Relaxed structures from a DFT study of Pt on Mo's site beside an adatom of H in free-standing monolayer 2H-MoS2

They can include metastable forms and reference structures, such as a clean host or a free molecule. Learned potentials proposed many of the starting structures, and made any amorphous part.

A slab (HMo35PtS72, charge -2, net moment 1 μB), relaxed in r2SCAN+rVV10:
109
Lattice="19.0338 0 0 -9.5169 16.4837 0 0 0 19" pbc="T T F"
S 0.049 2.022 7.699
S -1.598 4.675 7.748
S 7.79 15.429 7.7
S 4.669 15.529 7.748
S 9.5 1.826 7.818
S 12.662 1.828 7.783
S 15.829 1.849 7.751
S 1.617 4.648 7.776
S 4.762 4.567 7.842
S 7.925 4.573 7.831
S 11.092 4.584 7.809
S 14.263 4.602 7.783
S 3.18 7.343 7.814
S 6.347 7.323 7.829
S 9.518 7.332 7.831
S 12.685 7.342 7.818
S -3.178 7.365 7.798
S 0.005 7.363 7.799
S -4.752 10.09 7.838
S -1.59 10.09 7.818
S 1.579 10.077 7.808
S 4.747 10.057 7.814
S 7.942 10.074 7.843
S -0.017 12.814 7.818
S 3.142 12.797 7.799
S 6.301 12.758 7.777
S -1.597 15.552 7.838
S 1.55 15.552 7.798
S 3.204 1.772 7.896
S 6.344 1.81 7.859
S 11.121 10.082 7.859
S -6.334 12.839 7.905
S -3.181 12.825 7.867
S 9.584 12.821 7.895
S -4.769 15.547 7.904
S -8.056 15.641 8.237
Pt 18.461 0.33 9.157
Mo 14.262 2.754 9.317
Mo -1.609 2.868 9.279
Mo -3.174 5.53 9.337
Mo 0.003 5.531 9.341
Mo 4.728 13.715 9.341
Mo 6.228 16.441 9.28
Mo 3.141 16.466 9.337
Mo 4.774 2.745 9.417
Mo 7.936 2.743 9.39
Mo 11.098 2.744 9.355
Mo 1.671 2.87 9.351
Mo 3.168 5.529 9.376
Mo 6.346 5.497 9.386
Mo 9.516 5.494 9.376
Mo 12.688 5.499 9.355
Mo -4.752 8.246 9.375
Mo 4.754 8.244 9.378
Mo 7.928 8.238 9.386
Mo 11.108 8.237 9.39
Mo -1.585 8.258 9.363
Mo 1.588 8.257 9.367
Mo -6.308 10.974 9.425
Mo -3.157 10.981 9.4
Mo 0.002 10.987 9.375
Mo 3.16 10.978 9.367
Mo 6.312 10.974 9.377
Mo 9.526 10.974 9.417
Mo 7.869 13.6 9.352
Mo -1.572 13.726 9.4
Mo 1.572 13.726 9.363
Mo -3.142 16.458 9.425
Mo -0.001 16.474 9.375
Mo -7.871 13.648 9.534
Mo -4.73 13.72 9.463
Mo -6.237 16.471 9.533
S 15.86 1.832 10.831
S 0.025 1.878 10.792
S 7.903 15.522 10.792
S 9.533 1.829 10.928
S 12.698 1.827 10.888
S -1.596 4.612 10.889
S 1.578 4.639 10.935
S 4.757 4.602 10.943
S 7.936 4.58 10.937
S 11.112 4.572 10.915
S 14.283 4.572 10.888
S -3.165 7.328 10.918
S -0.001 7.339 10.913
S 3.167 7.346 10.935
S 6.341 7.327 10.938
S 9.517 7.319 10.937
S 12.699 7.312 10.928
S -1.568 10.063 10.94
S 1.585 10.073 10.931
S 4.738 10.067 10.935
S 7.909 10.061 10.943
S 0.017 12.809 10.94
S 3.16 12.814 10.913
S 6.289 12.796 10.935
S 1.588 15.559 10.918
S 4.725 15.558 10.89
S 6.37 1.832 10.963
S 3.172 1.884 10.975
S -4.727 10.043 10.959
S 11.114 10.049 10.963
S -6.27 12.734 11.044
S -3.125 12.792 10.979
S 9.471 12.791 10.977
S -4.646 15.545 11.045
S -1.544 15.555 10.959
H -8.812 16.079 11.084
S -7.655 15.408 11.301

A slab (HMo35PtS72, charge +2, net moment 1 μB), relaxed in HSE06:
109
Lattice="18.902 0 0 -9.451 16.3696 0 0 0 19" pbc="T T F"
S 0.005 2.065 7.238
S 3.183 1.839 7.338
S 1.606 4.655 7.333
S -7.825 15.394 7.33
S 6.325 1.822 7.371
S 9.471 1.816 7.399
S 12.62 1.809 7.429
S 7.895 4.545 7.389
S 11.037 4.535 7.405
S 14.176 4.527 7.406
S -1.593 4.599 7.377
S 4.752 4.567 7.363
S -3.159 7.286 7.393
S -0.001 7.319 7.373
S 3.167 7.313 7.379
S 6.314 7.278 7.396
S 9.457 7.263 7.406
S 12.602 7.261 7.403
S -4.73 9.996 7.397
S -1.577 10.019 7.392
S 1.582 10.027 7.399
S 4.731 10.011 7.416
S 7.87 9.985 7.43
S 11.016 9.981 7.415
S -6.298 12.7 7.38
S -3.148 12.732 7.389
S 0.008 12.742 7.403
S 3.164 12.741 7.438
S -4.698 15.451 7.357
S -1.562 15.463 7.391
S 1.591 15.462 7.422
S 15.757 1.751 7.453
S 6.305 12.722 7.479
S 9.401 12.695 7.469
S 4.748 15.446 7.483
S 7.945 15.447 7.694
Pt 0.294 0.328 8.739
Mo 6.299 0.005 8.925
Mo 4.741 2.742 8.902
Mo 7.886 2.726 8.936
Mo -1.551 2.783 8.919
Mo 1.595 2.838 8.858
Mo -3.156 5.468 8.942
Mo 0.013 5.501 8.912
Mo 3.173 5.487 8.913
Mo 6.312 5.453 8.933
Mo -1.577 8.199 8.937
Mo 1.578 8.201 8.934
Mo 4.733 8.183 8.948
Mo 14.175 8.182 8.949
Mo -3.156 10.916 8.942
Mo -0.003 10.922 8.948
Mo -4.731 13.646 8.929
Mo -1.578 13.647 8.943
Mo 11.036 13.56 8.944
Mo -6.276 16.355 8.884
Mo 9.451 0.004 8.953
Mo 12.598 0 8.993
Mo 11.034 2.724 8.962
Mo 14.192 2.726 8.977
Mo 9.46 5.445 8.95
Mo 12.61 5.446 8.956
Mo 7.88 8.162 8.963
Mo 11.033 8.163 8.958
Mo 3.148 10.91 8.969
Mo 6.291 10.879 8.995
Mo 9.449 10.867 8.99
Mo 12.602 10.899 8.951
Mo 1.57 13.643 8.971
Mo 4.717 13.625 9.024
Mo 7.835 13.532 9.108
Mo 6.265 16.333 9.084
S 3.145 1.836 10.419
S 0.038 1.93 10.417
S -7.948 15.463 10.382
S 6.293 1.826 10.471
S 9.445 1.821 10.502
S 12.602 1.833 10.527
S 15.787 1.846 10.533
S 4.731 4.545 10.467
S 7.878 4.538 10.49
S 11.03 4.543 10.507
S -1.557 4.591 10.47
S 1.599 4.598 10.456
S 14.186 4.555 10.511
S -3.146 7.285 10.493
S 0.004 7.295 10.481
S 3.153 7.28 10.483
S 6.299 7.252 10.499
S 9.459 7.251 10.508
S 12.611 7.262 10.505
S -4.721 10 10.498
S -1.581 10.011 10.492
S 1.563 10.001 10.501
S 4.705 9.968 10.522
S 7.875 9.951 10.535
S 11.048 9.966 10.517
S -6.28 12.723 10.499
S -3.159 12.74 10.485
S -0.018 12.734 10.504
S 3.116 12.712 10.538
S -4.741 15.473 10.468
S -1.59 15.467 10.489
S 1.549 15.461 10.521
S 6.237 12.632 10.598
S 9.495 12.659 10.559
S 4.655 15.446 10.579
S 7.752 15.338 10.795
H 6.926 14.887 11.762

A slab (HMo35PtS72, charge +2, net moment 1 μB), relaxed in rev-vdW-DF2:
109
Lattice="19.0201 0 0 -9.5101 16.4719 0 0 0 19" pbc="T T F"
S -0.001 2.066 7.23
S 3.199 1.85 7.332
S 1.612 4.673 7.327
S -7.865 15.481 7.316
S 6.362 1.834 7.363
S 9.525 1.828 7.389
S 12.692 1.821 7.416
S 15.851 1.768 7.439
S -1.605 4.619 7.37
S 4.779 4.594 7.356
S 7.94 4.574 7.381
S 11.101 4.565 7.396
S 14.26 4.556 7.396
S -3.182 7.328 7.385
S 6.35 7.323 7.387
S 9.512 7.309 7.397
S 12.677 7.307 7.393
S -0.004 7.358 7.366
S 3.184 7.354 7.371
S 7.919 10.048 7.419
S 11.081 10.045 7.405
S -4.765 10.058 7.389
S -1.59 10.078 7.384
S 1.589 10.085 7.39
S 4.759 10.072 7.406
S -6.342 12.782 7.373
S -3.171 12.81 7.381
S 0.005 12.82 7.394
S 3.182 12.819 7.426
S -4.729 15.548 7.351
S -1.575 15.559 7.382
S 1.598 15.558 7.41
S 6.343 12.802 7.464
S 9.458 12.778 7.452
S 4.775 15.546 7.468
S 7.99 15.544 7.671
Pt 0.292 0.309 8.751
Mo 6.337 0.007 8.938
Mo 7.931 2.743 8.948
Mo -1.573 2.79 8.932
Mo 1.602 2.844 8.873
Mo 4.768 2.758 8.916
Mo 0.01 5.526 8.925
Mo 3.19 5.515 8.926
Mo 6.349 5.488 8.946
Mo -1.59 8.245 8.949
Mo 1.586 8.248 8.947
Mo -4.764 13.73 8.941
Mo -6.318 16.459 8.898
Mo 9.508 0.004 8.964
Mo 12.673 0.002 8.999
Mo 11.098 2.741 8.972
Mo 14.274 2.741 8.987
Mo 9.516 5.48 8.962
Mo 12.683 5.48 8.967
Mo 15.839 5.497 8.954
Mo 4.761 8.233 8.96
Mo 7.926 8.215 8.974
Mo 11.098 8.216 8.969
Mo 14.259 8.231 8.96
Mo 6.332 10.949 9.002
Mo 9.505 10.94 8.999
Mo -3.179 10.982 8.954
Mo -0.005 10.987 8.959
Mo 3.167 10.977 8.979
Mo 12.673 10.968 8.963
Mo 11.096 13.645 8.958
Mo -1.591 13.731 8.954
Mo 1.58 13.728 8.98
Mo 4.747 13.71 9.029
Mo 7.889 13.624 9.107
Mo 6.307 16.442 9.086
S -7.989 15.552 10.422
S 3.163 1.846 10.455
S 6.331 1.837 10.505
S 9.502 1.832 10.533
S 0.032 1.926 10.453
S -1.571 4.612 10.504
S 1.605 4.617 10.49
S 4.759 4.572 10.501
S 7.924 4.567 10.522
S 11.095 4.571 10.538
S 14.269 4.582 10.542
S -3.169 7.326 10.525
S 0 7.335 10.513
S 3.17 7.323 10.516
S 6.336 7.299 10.532
S 9.514 7.298 10.539
S 12.685 7.308 10.537
S 11.11 10.031 10.548
S -4.756 10.061 10.529
S -1.594 10.07 10.523
S 1.572 10.061 10.532
S -6.324 12.802 10.531
S -3.181 12.818 10.517
S -0.019 12.813 10.534
S -4.772 15.57 10.501
S -1.601 15.563 10.52
S 12.676 1.843 10.557
S 15.879 1.856 10.563
S 4.735 10.033 10.552
S 7.922 10.017 10.565
S 6.281 12.718 10.62
S 9.544 12.745 10.591
S 3.138 12.793 10.566
S 4.687 15.545 10.602
S 1.559 15.558 10.55
S 7.812 15.446 10.815
H 6.955 14.975 11.77

A slab (HMo80PtS162, charge +2, net moment 1 μB), relaxed in r2SCAN+rVV10:
244
Lattice="28.5506 0 0 -14.2753 24.7256 0 0 0 19" pbc="T T F"
S -0.003 2.065 7.237
S 6.365 1.841 7.347
S 3.201 1.856 7.325
S 4.784 4.606 7.344
S 1.616 4.682 7.324
S -12.634 23.74 7.315
S -9.493 23.801 7.34
S 9.529 1.836 7.361
S 12.699 1.834 7.373
S 15.87 1.832 7.388
S 19.042 1.83 7.408
S 22.214 1.823 7.433
S -1.608 4.627 7.373
S 7.948 4.589 7.359
S 11.115 4.581 7.368
S 14.284 4.577 7.379
S 17.453 4.575 7.392
S 20.62 4.57 7.404
S 23.783 4.561 7.405
S -3.186 7.336 7.382
S 6.359 7.342 7.363
S 9.528 7.33 7.367
S 12.698 7.324 7.375
S 15.867 7.32 7.383
S 19.034 7.319 7.389
S 22.201 7.319 7.391
S -0.003 7.366 7.358
S 3.19 7.367 7.357
S -4.766 10.075 7.379
S -1.593 10.087 7.371
S 1.589 10.094 7.366
S 4.768 10.09 7.367
S 7.939 10.078 7.372
S 11.11 10.07 7.376
S 14.279 10.065 7.381
S 17.449 10.064 7.383
S 20.617 10.066 7.384
S -6.35 12.818 7.378
S -3.178 12.825 7.373
S -0.002 12.83 7.371
S 3.175 12.831 7.373
S 6.348 12.825 7.377
S 9.52 12.816 7.383
S 12.691 12.809 7.387
S 15.861 12.807 7.386
S 19.031 12.81 7.382
S 14.269 15.549 7.4
S -7.937 15.561 7.378
S -4.765 15.569 7.373
S -1.59 15.574 7.372
S 1.587 15.576 7.377
S 4.76 15.573 7.384
S 7.929 15.564 7.392
S 11.101 15.553 7.4
S 17.441 15.552 7.387
S -9.528 18.299 7.382
S -6.353 18.313 7.371
S -3.176 18.319 7.371
S 0.001 18.321 7.377
S 3.177 18.322 7.39
S 6.349 18.318 7.407
S 9.513 18.304 7.421
S 12.674 18.288 7.429
S 15.842 18.289 7.406
S -11.108 21.029 7.368
S -7.935 21.056 7.366
S -4.761 21.065 7.366
S -1.585 21.067 7.374
S 1.591 21.068 7.387
S 4.767 21.067 7.409
S 7.94 21.062 7.445
S -6.338 23.813 7.359
S -3.167 23.814 7.368
S 0.006 23.813 7.38
S 3.18 23.813 7.4
S 6.356 23.809 7.429
S 25.377 1.767 7.454
S 11.1 21.047 7.482
S 14.218 21.026 7.461
S 9.534 23.794 7.488
S 12.762 23.807 7.708
Pt 0.316 0.322 8.742
Mo 6.345 0.009 8.907
Mo 9.517 0.006 8.918
Mo 12.689 0.003 8.93
Mo 15.86 0.003 8.946
Mo 14.278 2.748 8.937
Mo -1.575 2.803 8.924
Mo 4.776 2.767 8.891
Mo 7.94 2.754 8.912
Mo 11.108 2.75 8.924
Mo 1.607 2.855 8.857
Mo 0.013 5.538 8.909
Mo 3.199 5.531 8.903
Mo 6.359 5.507 8.913
Mo 9.527 5.498 8.921
Mo 12.695 5.493 8.931
Mo 15.864 5.492 8.942
Mo 25.367 5.508 8.943
Mo 7.941 8.245 8.924
Mo 11.11 8.238 8.93
Mo 14.279 8.235 8.937
Mo 17.448 8.236 8.942
Mo 20.618 8.239 8.945
Mo 23.786 8.247 8.941
Mo -1.589 8.257 8.928
Mo 1.593 8.263 8.918
Mo 4.773 8.259 8.921
Mo -3.177 10.995 8.931
Mo -0.001 10.999 8.926
Mo 3.177 10.998 8.925
Mo 6.351 10.993 8.929
Mo 9.521 10.982 8.934
Mo 12.692 10.977 8.938
Mo 15.863 10.977 8.94
Mo 19.033 10.981 8.94
Mo 22.202 10.989 8.937
Mo -4.764 13.738 8.931
Mo -1.59 13.741 8.928
Mo 1.585 13.742 8.929
Mo 4.759 13.738 8.934
Mo 7.931 13.728 8.941
Mo 11.103 13.718 8.947
Mo 14.276 13.716 8.948
Mo 17.448 13.722 8.942
Mo 20.617 13.731 8.936
Mo -6.351 16.483 8.93
Mo -3.178 16.487 8.927
Mo -0.004 16.488 8.931
Mo 3.17 16.485 8.939
Mo 19.03 16.472 8.939
Mo -7.939 19.228 8.928
Mo -4.766 19.235 8.925
Mo -1.591 19.235 8.929
Mo 1.583 19.234 8.94
Mo 17.443 19.212 8.945
Mo 15.866 21.895 8.943
Mo -9.524 21.981 8.917
Mo -6.349 21.983 8.918
Mo -3.177 21.983 8.924
Mo -0.003 21.982 8.936
Mo -11.076 24.714 8.878
Mo 19.031 0.003 8.968
Mo 22.197 0.002 9.005
Mo 17.448 2.748 8.953
Mo 20.62 2.749 8.973
Mo 23.799 2.747 8.986
Mo 19.033 5.493 8.953
Mo 22.205 5.494 8.957
Mo 6.342 16.477 8.951
Mo 9.511 16.461 8.96
Mo 12.684 16.452 8.968
Mo 15.862 16.457 8.955
Mo 4.755 19.23 8.958
Mo 7.924 19.216 8.982
Mo 11.089 19.186 9.002
Mo 14.267 19.183 8.991
Mo 3.17 21.98 8.955
Mo 6.339 21.975 8.984
Mo 9.506 21.956 9.035
Mo 12.647 21.869 9.111
Mo 11.061 24.693 9.094
S 0.035 1.933 10.423
S 3.175 1.853 10.422
S -12.752 23.808 10.391
S 6.346 1.845 10.46
S 9.517 1.837 10.475
S 12.686 1.833 10.487
S 15.854 1.834 10.502
S 19.023 1.837 10.522
S 22.199 1.851 10.545
S 25.408 1.862 10.549
S -1.569 4.627 10.478
S 1.615 4.633 10.457
S 4.774 4.589 10.46
S 7.939 4.583 10.472
S 11.106 4.579 10.482
S 14.273 4.578 10.494
S 17.442 4.581 10.506
S 20.614 4.589 10.518
S 23.793 4.597 10.521
S -3.172 7.344 10.494
S 3.186 7.347 10.473
S 6.355 7.331 10.477
S 9.523 7.324 10.482
S 12.691 7.321 10.49
S 15.86 7.322 10.497
S 19.031 7.328 10.504
S 22.204 7.334 10.505
S 0.009 7.353 10.477
S -4.76 10.082 10.493
S -1.586 10.086 10.485
S 1.59 10.086 10.48
S 4.764 10.082 10.483
S 7.934 10.069 10.486
S 11.105 10.062 10.491
S 14.277 10.061 10.496
S 17.448 10.066 10.498
S 20.619 10.073 10.497
S -6.345 12.821 10.491
S -3.175 12.827 10.486
S -0.003 12.827 10.484
S 3.17 12.824 10.486
S 6.342 12.815 10.492
S 9.514 12.803 10.498
S 12.689 12.799 10.502
S 15.865 12.802 10.501
S 19.037 12.811 10.496
S 7.92 15.546 10.508
S 11.095 15.533 10.516
S 14.28 15.533 10.514
S 17.455 15.546 10.503
S -7.929 15.562 10.491
S -4.762 15.571 10.485
S -1.592 15.572 10.484
S 1.579 15.569 10.489
S 4.75 15.561 10.498
S -9.512 18.305 10.494
S -6.349 18.318 10.483
S -3.18 18.32 10.482
S -0.01 18.317 10.489
S 3.16 18.311 10.502
S 6.327 18.297 10.52
S 9.492 18.264 10.539
S 12.686 18.255 10.547
S 15.88 18.273 10.521
S -11.081 21.052 10.498
S -7.934 21.069 10.474
S -4.766 21.069 10.478
S -1.596 21.066 10.485
S 1.574 21.063 10.5
S 4.739 21.056 10.522
S -9.525 23.824 10.463
S -6.35 23.819 10.47
S -3.179 23.814 10.48
S -0.009 23.812 10.493
S 3.158 23.811 10.512
S 6.316 23.809 10.541
S 7.894 21.034 10.557
S 11.04 20.957 10.61
S 14.315 20.99 10.569
S 9.443 23.794 10.596
S 12.571 23.694 10.809
H 11.73 23.237 11.763

A slab (HMo35PtS72, charge +1), relaxed in r2SCAN+rVV10:
109
Lattice="19.0338 0 0 -9.5169 16.4837 0 0 0 19" pbc="T T F"
S 3.202 1.848 7.323
S -0.025 2.009 7.257
S 1.602 4.655 7.326
S -7.789 15.457 7.257
S -4.684 15.543 7.325
S 6.368 1.835 7.353
S 9.527 1.831 7.382
S 12.681 1.823 7.411
S 15.83 1.795 7.436
S -1.613 4.624 7.354
S 4.774 4.597 7.353
S 7.938 4.583 7.374
S 11.1 4.575 7.389
S 14.259 4.57 7.394
S -3.183 7.334 7.377
S 6.349 7.335 7.382
S 9.513 7.325 7.389
S 12.681 7.321 7.384
S -0.002 7.352 7.365
S 3.182 7.353 7.369
S -4.757 10.059 7.376
S -1.581 10.076 7.375
S 1.594 10.087 7.386
S 4.762 10.085 7.403
S 7.919 10.07 7.411
S 11.087 10.063 7.393
S -6.318 12.774 7.354
S -3.15 12.805 7.365
S 0.016 12.82 7.386
S 3.187 12.829 7.424
S 9.47 12.811 7.436
S -1.558 15.563 7.369
S 1.598 15.565 7.403
S 6.348 12.833 7.464
S 4.771 15.565 7.464
S 8.034 15.627 7.722
Pt 0.468 0.27 8.723
Mo 6.364 -0.001 8.911
Mo 9.517 0.001 8.943
Mo 7.933 2.748 8.927
Mo 1.589 2.832 8.858
Mo 4.772 2.755 8.894
Mo 17.39 2.82 8.917
Mo 0.003 5.517 8.91
Mo 3.182 5.512 8.911
Mo 6.347 5.496 8.927
Mo 9.514 5.493 8.941
Mo 12.681 5.497 8.946
Mo 15.85 5.509 8.936
Mo -1.59 8.247 8.931
Mo 1.587 8.249 8.931
Mo 4.76 8.241 8.943
Mo 11.101 8.233 8.946
Mo 14.271 8.239 8.938
Mo -3.169 10.983 8.93
Mo 0 10.989 8.94
Mo 12.696 10.971 8.936
Mo -4.737 13.727 8.91
Mo -1.579 13.733 8.931
Mo 11.137 13.65 8.916
Mo -6.27 16.443 8.858
Mo 12.668 0.001 8.984
Mo 11.094 2.749 8.953
Mo 14.252 2.753 8.971
Mo 7.928 8.233 8.953
Mo 3.169 10.986 8.963
Mo 6.335 10.97 8.985
Mo 9.511 10.965 8.971
Mo 1.582 13.734 8.962
Mo 4.746 13.729 9.015
Mo 15.787 0.003 9.081
Mo 7.896 13.671 9.081
S 3.168 1.829 10.412
S -0.014 1.865 10.386
S -7.908 15.538 10.386
S 6.336 1.834 10.467
S 9.501 1.834 10.499
S 12.662 1.846 10.529
S 15.852 1.891 10.539
S -1.581 4.618 10.486
S 1.595 4.597 10.461
S 4.756 4.57 10.467
S 7.924 4.574 10.489
S 11.093 4.584 10.504
S 14.265 4.6 10.508
S -3.174 7.335 10.494
S 0 7.331 10.481
S 3.17 7.322 10.487
S 6.339 7.31 10.499
S 9.517 7.315 10.504
S 12.688 7.325 10.502
S 4.741 10.046 10.522
S 7.93 10.042 10.529
S -4.751 10.067 10.494
S -1.589 10.071 10.492
S 1.575 10.064 10.503
S 11.116 10.053 10.508
S -6.308 12.805 10.485
S -3.167 12.817 10.481
S -0.013 12.815 10.503
S 3.14 12.802 10.538
S 9.564 12.782 10.539
S -4.738 15.565 10.461
S -1.591 15.567 10.486
S 1.554 15.566 10.522
S 6.296 12.751 10.586
S 4.674 15.56 10.586
S 7.83 15.51 10.76
H 7.024 15.046 11.743

A slab (HMo35PtS72, charge +1), relaxed in rev-vdW-DF2:
109
Lattice="19.0201 0 0 -9.5101 16.4719 0 0 0 19" pbc="T T F"
S 3.199 1.847 7.325
S 6.363 1.835 7.349
S -0.024 2.014 7.256
S 4.77 4.593 7.349
S 1.601 4.652 7.325
S -7.778 15.444 7.256
S -4.681 15.532 7.324
S 9.519 1.83 7.377
S 12.67 1.823 7.402
S 15.818 1.799 7.425
S -1.61 4.61 7.355
S 7.933 4.58 7.369
S 11.092 4.573 7.383
S 14.248 4.566 7.388
S -3.182 7.325 7.373
S -0.004 7.345 7.362
S 3.179 7.347 7.365
S 6.344 7.329 7.377
S 9.506 7.319 7.383
S 12.672 7.316 7.378
S -4.757 10.054 7.373
S -1.582 10.068 7.371
S 1.592 10.079 7.381
S 4.759 10.077 7.396
S 7.913 10.061 7.402
S 11.078 10.056 7.388
S -6.322 12.773 7.355
S -3.151 12.796 7.362
S 0.015 12.811 7.38
S 3.183 12.819 7.414
S 9.467 12.8 7.425
S -1.557 15.552 7.365
S 1.597 15.554 7.396
S 6.345 12.821 7.454
S 4.765 15.556 7.454
S 8.03 15.617 7.716
Pt 0.47 0.271 8.748
Mo 6.361 0.001 8.92
Mo 9.511 0.001 8.949
Mo 7.928 2.747 8.935
Mo 1.586 2.832 8.872
Mo 4.77 2.754 8.904
Mo 17.372 2.807 8.933
Mo 0.002 5.511 8.92
Mo 3.181 5.508 8.92
Mo 6.342 5.492 8.935
Mo 9.507 5.489 8.948
Mo 15.838 5.5 8.944
Mo -1.59 8.24 8.939
Mo 1.585 8.243 8.939
Mo 4.757 8.236 8.95
Mo 14.259 8.232 8.946
Mo -3.169 10.975 8.938
Mo -0.001 10.981 8.947
Mo 12.682 10.967 8.944
Mo 11.117 13.641 8.933
Mo -4.736 13.718 8.92
Mo -1.579 13.724 8.938
Mo -6.264 16.429 8.872
Mo 12.66 0.003 8.987
Mo 11.086 2.747 8.959
Mo 14.239 2.75 8.976
Mo 12.672 5.493 8.953
Mo 7.922 8.227 8.959
Mo 11.093 8.227 8.953
Mo 3.167 10.979 8.968
Mo 6.333 10.962 8.987
Mo 9.501 10.957 8.976
Mo 1.582 13.725 8.968
Mo 4.742 13.719 9.016
Mo 15.786 0.008 9.074
Mo 7.9 13.668 9.074
S 3.167 1.829 10.436
S -0.008 1.877 10.425
S -7.888 15.526 10.424
S 6.334 1.833 10.489
S 9.495 1.833 10.518
S 12.651 1.844 10.548
S -1.582 4.611 10.509
S 1.595 4.599 10.485
S 4.754 4.568 10.489
S 7.919 4.572 10.508
S 11.085 4.581 10.523
S 14.253 4.594 10.527
S -3.173 7.327 10.513
S -0.001 7.326 10.502
S 3.168 7.319 10.507
S 6.335 7.306 10.518
S 9.51 7.31 10.523
S 12.678 7.32 10.522
S 4.739 10.042 10.539
S 7.923 10.034 10.548
S 11.105 10.046 10.527
S -4.751 10.061 10.513
S -1.589 10.064 10.511
S 1.574 10.058 10.521
S -6.308 12.796 10.508
S -3.166 12.808 10.502
S -0.013 12.806 10.521
S -4.73 15.554 10.485
S -1.588 15.556 10.506
S 1.556 15.555 10.539
S 15.835 1.886 10.559
S 6.298 12.746 10.593
S 3.14 12.795 10.554
S 9.551 12.771 10.559
S 4.677 15.553 10.594
S 7.83 15.502 10.761
H 7.008 15.029 11.744
